Relaxed structures: P63/mmc InGaO3(0001) on P-4m2 Si3Ge(110) [diamond structure (100)]

10 cells of InGaO3(0001) on 3 of Si3Ge(110), with [01-10] along [001]; the film is strained by −1.2% and −4.5% in the plane and +2.6% along its normal. The learned potential PET-MAD placed the film on the substrate, for up to three pairs of terminations. DFT then relaxed up to 6 Å on each side of the interface, with the rest of the substrate held and the rest of the film rigid, and the same atoms of each slab alone.

The interface (30 Ga, 27 Ge, 12 H, 30 In, 90 O and 81 Si atoms), relaxed in r2SCAN+rVV10:
270
Lattice="0 5.496 0 -16.4109 0 0 0 0 60.48" pbc="T T F"
H -13.23 0.549 7.891
H -7.76 0.549 7.891
H -2.289 0.549 7.891
H -11.511 2.248 7.885
H -6.041 2.248 7.885
H -0.571 2.248 7.885
Si -12.373 1.404 8.758
Si -6.902 1.404 8.758
Si -1.432 1.404 8.758
H -15.636 4.768 9.137
H -10.165 4.768 9.137
H -4.695 4.768 9.137
H -14.447 3.562 9.271
H -8.977 3.562 9.271
H -3.507 3.562 9.271
Ge -11.011 0.074 10.119
Ge -5.541 0.074 10.119
Ge -0.071 0.074 10.119
Si -13.635 2.713 10.177
Si -8.165 2.713 10.177
Si -2.695 2.713 10.177
Si -15.063 1.402 11.492
Si -9.592 1.402 11.492
Si -4.122 1.402 11.492
Si -12.285 4.102 11.492
Si -6.815 4.102 11.492
Si -1.345 4.102 11.492
Si -16.404 2.755 12.871
Si -10.934 2.755 12.871
Si -5.463 2.755 12.871
Ge -13.682 5.493 12.855
Ge -8.211 5.493 12.855
Ge -2.741 5.493 12.855
Si -12.312 1.408 14.226
Si -6.842 1.408 14.226
Si -1.372 1.408 14.226
Si -15.037 4.09 14.236
Si -9.567 4.09 14.236
Si -4.097 4.09 14.236
Ge -10.941 0 15.6
Ge -5.47 0 15.6
Ge 0 0 15.6
Si -13.676 2.748 15.6
Si -8.205 2.748 15.6
Si -2.735 2.748 15.6
Si -15.043 1.401 16.967
Si -9.573 1.401 16.967
Si -4.103 1.401 16.967
Si -12.308 4.095 16.967
Si -6.838 4.095 16.967
Si -1.368 4.095 16.967
Ge -13.676 0 18.335
Ge -8.205 0 18.335
Ge -2.735 0 18.335
Si -10.941 2.748 18.335
Si -5.47 2.748 18.335
Si 0 2.748 18.335
Si -12.308 1.401 19.702
Si -6.838 1.401 19.702
Si -1.368 1.401 19.702
Si -15.043 4.095 19.702
Si -9.573 4.095 19.702
Si -4.103 4.095 19.702
Ge -10.941 0 21.07
Ge -5.47 0 21.07
Ge 0 0 21.07
Si -13.676 2.748 21.07
Si -8.205 2.748 21.07
Si -2.735 2.748 21.07
Si -15.043 1.401 22.438
Si -9.573 1.401 22.438
Si -4.103 1.401 22.438
Si -12.308 4.095 22.438
Si -6.838 4.095 22.438
Si -1.368 4.095 22.438
Ge -13.676 0 23.805
Ge -8.205 0 23.805
Ge -2.735 0 23.805
Si -10.941 2.748 23.805
Si -5.47 2.748 23.805
Si 0 2.748 23.805
Si -12.308 1.401 25.173
Si -6.838 1.401 25.173
Si -1.368 1.401 25.173
Si -15.043 4.095 25.173
Si -9.573 4.095 25.173
Si -4.103 4.095 25.173
Ge -10.941 0 26.54
Ge -5.47 0 26.54
Ge 0 0 26.54
Si -13.676 2.748 26.54
Si -8.205 2.748 26.54
Si -2.735 2.748 26.54
Si -15.044 1.409 27.924
Si -9.549 1.381 27.922
Si -4.116 1.401 27.854
Si -6.836 4.09 27.924
Si -1.351 4.1 27.878
Si -12.314 4.086 27.974
Ge -2.715 0.042 29.167
Si -5.47 2.687 29.247
Ge -8.15 0.02 29.336
Si -10.905 2.693 29.325
Si -0.005 2.786 29.279
Ge -13.712 0.028 29.357
Si -4.034 4.071 30.454
Si -1.469 1.491 30.583
Si -12.323 1.415 30.746
Si -9.477 4.037 30.666
Si -15.202 4.191 30.733
Si -6.738 1.374 30.765
Si -2.834 2.799 31.95
Ge -10.976 5.222 32.044
Ge -5.217 5.305 31.984
Ge -0.433 5.462 31.989
Si -13.709 2.966 32.054
Si -7.905 3.008 32.106
O -14.429 1.802 33.046
O -8.565 2.035 33.346
Ga -4.139 1.476 33.351
Si -1.587 4 33.457
Ga -16.209 1.478 33.636
O -0.198 3.222 33.609
Si -12.306 3.987 33.641
Si -6.31 4.005 33.6
Ga -10.221 1.277 33.664
O -11.776 2.327 33.745
O -5.815 2.341 33.704
Ga -13.13 0.769 33.883
Ga -7.146 0.826 33.896
O -2.114 4.164 35.091
O -3.721 1.359 35.282
O -5.563 4.189 35.311
O -11.985 4.118 35.416
O -0.339 1.312 35.474
O -13.58 1.323 35.643
O -10.212 1.285 35.556
O -7.081 1.31 35.713
O -15.143 4.119 35.684
O -8.629 4.088 35.664
In -3.761 5.016 36.416
In -2.069 2.234 36.46
In -5.369 2.272 36.5
In -11.908 2.239 36.593
In -10.262 4.964 36.637
In -0.393 4.991 36.595
In -15.2 2.302 36.701
In -8.658 2.29 36.725
In -13.588 4.992 36.771
In -7.053 4.987 36.792
O -3.698 3.182 37.524
O -2.113 0.376 37.571
O -11.894 0.38 37.718
O -5.291 0.411 37.666
O -10.352 3.135 37.742
O -0.554 3.144 37.682
O -8.688 0.436 37.797
O -15.252 0.46 37.78
O -13.502 3.117 37.769
O -6.916 3.123 37.765
Ga -15.21 0.431 39.705
Ga -11.928 0.431 39.705
Ga -8.645 0.431 39.705
Ga -5.363 0.431 39.705
Ga -2.081 0.431 39.705
O -15.21 2.291 39.703
O -11.928 2.291 39.703
O -8.645 2.291 39.703
O -5.363 2.291 39.703
O -2.081 2.291 39.703
Ga -13.569 3.179 39.705
Ga -10.287 3.179 39.705
Ga -7.004 3.179 39.705
Ga -3.722 3.179 39.705
Ga -0.44 3.179 39.705
O -13.569 5.038 39.703
O -10.287 5.038 39.703
O -7.004 5.038 39.703
O -3.722 5.038 39.703
O -0.44 5.038 39.703
O -15.208 0.406 41.687
O -11.926 0.406 41.687
O -8.644 0.406 41.687
O -5.362 0.406 41.687
O -2.08 0.406 41.687
O -13.567 3.154 41.687
O -10.285 3.154 41.687
O -7.003 3.154 41.687
O -3.721 3.154 41.687
O -0.438 3.154 41.687
In -15.208 2.254 42.789
In -11.926 2.254 42.789
In -8.644 2.254 42.789
In -5.362 2.254 42.789
In -2.079 2.254 42.789
In -13.567 5.002 42.789
In -10.285 5.002 42.789
In -7.003 5.002 42.789
In -3.721 5.002 42.789
In -0.438 5.002 42.789
O -13.567 1.354 43.893
O -10.285 1.354 43.893
O -7.003 1.354 43.893
O -3.721 1.354 43.893
O -0.438 1.354 43.893
O -15.208 4.102 43.893
O -11.926 4.102 43.893
O -8.644 4.102 43.893
O -5.362 4.102 43.893
O -2.08 4.102 43.893
Ga -13.566 1.332 45.875
Ga -10.284 1.332 45.875
Ga -7.002 1.332 45.875
Ga -3.72 1.332 45.875
Ga -0.438 1.332 45.875
O -15.207 2.22 45.873
O -11.925 2.22 45.873
O -8.643 2.22 45.873
O -5.361 2.22 45.873
O -2.079 2.22 45.873
Ga -15.207 4.08 45.875
Ga -11.925 4.08 45.875
Ga -8.643 4.08 45.875
Ga -5.361 4.08 45.875
Ga -2.079 4.08 45.875
O -13.566 4.968 45.873
O -10.284 4.968 45.873
O -7.002 4.968 45.873
O -3.72 4.968 45.873
O -0.438 4.968 45.873
O -15.208 4.104 47.815
O -11.925 4.104 47.815
O -8.643 4.104 47.815
O -5.361 4.104 47.815
O -2.079 4.104 47.815
O -13.566 1.364 47.894
O -10.284 1.364 47.894
O -7.002 1.364 47.894
O -3.72 1.364 47.894
O -0.438 1.364 47.894
In -13.566 4.98 48.86
In -10.284 4.98 48.86
In -7.002 4.98 48.86
In -3.72 4.98 48.86
In -0.437 4.98 48.86
In -15.207 2.3 49.053
In -11.925 2.3 49.053
In -8.642 2.3 49.053
In -5.36 2.3 49.053
In -2.078 2.3 49.053
O -13.566 3.228 50.046
O -10.283 3.228 50.046
O -7.001 3.228 50.046
O -3.719 3.228 50.046
O -0.437 3.228 50.046
O -15.207 0.364 50.097
O -11.925 0.364 50.097
O -8.643 0.364 50.097
O -5.361 0.364 50.097
O -2.079 0.364 50.097
Ga -15.209 5.379 51.858
Ga -11.927 5.379 51.858
Ga -8.645 5.379 51.858
Ga -5.363 5.379 51.858
Ga -2.08 5.379 51.858
O -13.568 5.307 52.583
O -10.286 5.307 52.583
O -7.004 5.307 52.583
O -3.722 5.307 52.583
O -0.439 5.307 52.583

The strained slab of P63/mmc InGaO3(0001) alone (30 Ga, 30 In and 90 O atoms), relaxed in r2SCAN+rVV10:
150
Lattice="0 5.496 0 -16.4109 0 0 0 0 33.6" pbc="T T F"
O -15.198 2.02 7.038
O -11.916 2.02 7.038
O -8.634 2.02 7.038
O -5.352 2.02 7.038
O -2.069 2.02 7.038
Ga -13.557 1.963 7.758
Ga -10.275 1.963 7.758
Ga -6.993 1.963 7.758
Ga -3.711 1.963 7.758
Ga -0.429 1.963 7.758
O -13.555 1.389 9.492
O -10.273 1.389 9.492
O -6.99 1.389 9.492
O -3.708 1.389 9.492
O -0.426 1.389 9.492
O -15.195 4.009 9.528
O -11.913 4.01 9.529
O -8.63 4.01 9.529
O -5.348 4.01 9.528
O -2.066 4.009 9.528
In -13.554 4.946 10.528
In -10.272 4.946 10.528
In -6.989 4.946 10.528
In -3.707 4.947 10.528
In -0.425 4.946 10.528
In -15.195 2.263 10.736
In -11.913 2.263 10.736
In -8.631 2.263 10.736
In -5.349 2.263 10.736
In -2.067 2.263 10.736
O -15.195 0.38 11.692
O -11.913 0.379 11.692
O -8.631 0.379 11.692
O -5.348 0.379 11.692
O -2.066 0.38 11.692
O -13.554 3.147 11.772
O -10.272 3.147 11.772
O -6.99 3.147 11.772
O -3.708 3.147 11.772
O -0.425 3.147 11.773
Ga -15.195 0.424 13.714
Ga -11.912 0.424 13.714
Ga -8.63 0.424 13.714
Ga -5.348 0.424 13.714
Ga -2.066 0.424 13.714
O -15.195 2.283 13.712
O -11.913 2.283 13.712
O -8.63 2.283 13.712
O -5.348 2.283 13.712
O -2.066 2.283 13.712
Ga -13.554 3.172 13.714
Ga -10.271 3.172 13.714
Ga -6.989 3.172 13.714
Ga -3.707 3.172 13.714
Ga -0.425 3.172 13.714
O -13.554 5.031 13.712
O -10.271 5.031 13.712
O -6.989 5.031 13.712
O -3.707 5.031 13.712
O -0.425 5.031 13.712
O -15.193 0.399 15.695
O -11.911 0.399 15.695
O -8.629 0.399 15.695
O -5.347 0.399 15.695
O -2.065 0.399 15.695
O -13.552 3.147 15.695
O -10.27 3.147 15.695
O -6.988 3.147 15.695
O -3.706 3.147 15.695
O -0.423 3.147 15.695
In -15.193 2.247 16.798
In -11.911 2.247 16.798
In -8.629 2.247 16.798
In -5.347 2.247 16.798
In -2.064 2.247 16.798
In -13.552 4.995 16.798
In -10.27 4.995 16.798
In -6.988 4.995 16.798
In -3.706 4.995 16.798
In -0.423 4.995 16.798
O -13.552 1.346 17.902
O -10.27 1.346 17.902
O -6.988 1.346 17.902
O -3.706 1.346 17.902
O -0.423 1.346 17.902
O -15.193 4.094 17.902
O -11.911 4.094 17.902
O -8.629 4.094 17.902
O -5.347 4.094 17.902
O -2.065 4.094 17.902
Ga -13.551 1.325 19.884
Ga -10.269 1.325 19.884
Ga -6.987 1.325 19.884
Ga -3.705 1.325 19.884
Ga -0.423 1.325 19.884
O -15.192 2.213 19.882
O -11.91 2.213 19.882
O -8.628 2.213 19.882
O -5.346 2.213 19.882
O -2.064 2.213 19.882
Ga -15.193 4.073 19.884
Ga -11.91 4.073 19.884
Ga -8.628 4.073 19.884
Ga -5.346 4.073 19.884
Ga -2.064 4.073 19.884
O -13.551 4.961 19.882
O -10.269 4.961 19.882
O -6.987 4.961 19.882
O -3.705 4.961 19.882
O -0.423 4.961 19.882
O -15.193 4.096 21.824
O -11.91 4.096 21.824
O -8.628 4.096 21.824
O -5.346 4.096 21.824
O -2.064 4.096 21.824
O -13.551 1.357 21.903
O -10.269 1.357 21.903
O -6.987 1.357 21.903
O -3.705 1.357 21.903
O -0.423 1.357 21.903
In -13.551 4.973 22.869
In -10.269 4.973 22.869
In -6.987 4.973 22.869
In -3.705 4.973 22.869
In -0.422 4.973 22.869
In -15.192 2.293 23.062
In -11.91 2.293 23.062
In -8.627 2.293 23.062
In -5.345 2.293 23.062
In -2.063 2.293 23.062
O -15.192 0.357 24.106
O -11.91 0.357 24.106
O -8.628 0.357 24.106
O -5.346 0.357 24.106
O -2.063 0.357 24.106
O -13.551 3.221 24.054
O -10.268 3.221 24.054
O -6.986 3.221 24.054
O -3.704 3.221 24.054
O -0.422 3.221 24.054
Ga -15.194 5.371 25.867
Ga -11.912 5.371 25.867
Ga -8.63 5.371 25.867
Ga -5.348 5.371 25.867
Ga -2.065 5.371 25.867
O -13.553 5.3 26.592
O -10.271 5.3 26.592
O -6.989 5.3 26.592
O -3.707 5.3 26.592
O -0.424 5.3 26.592
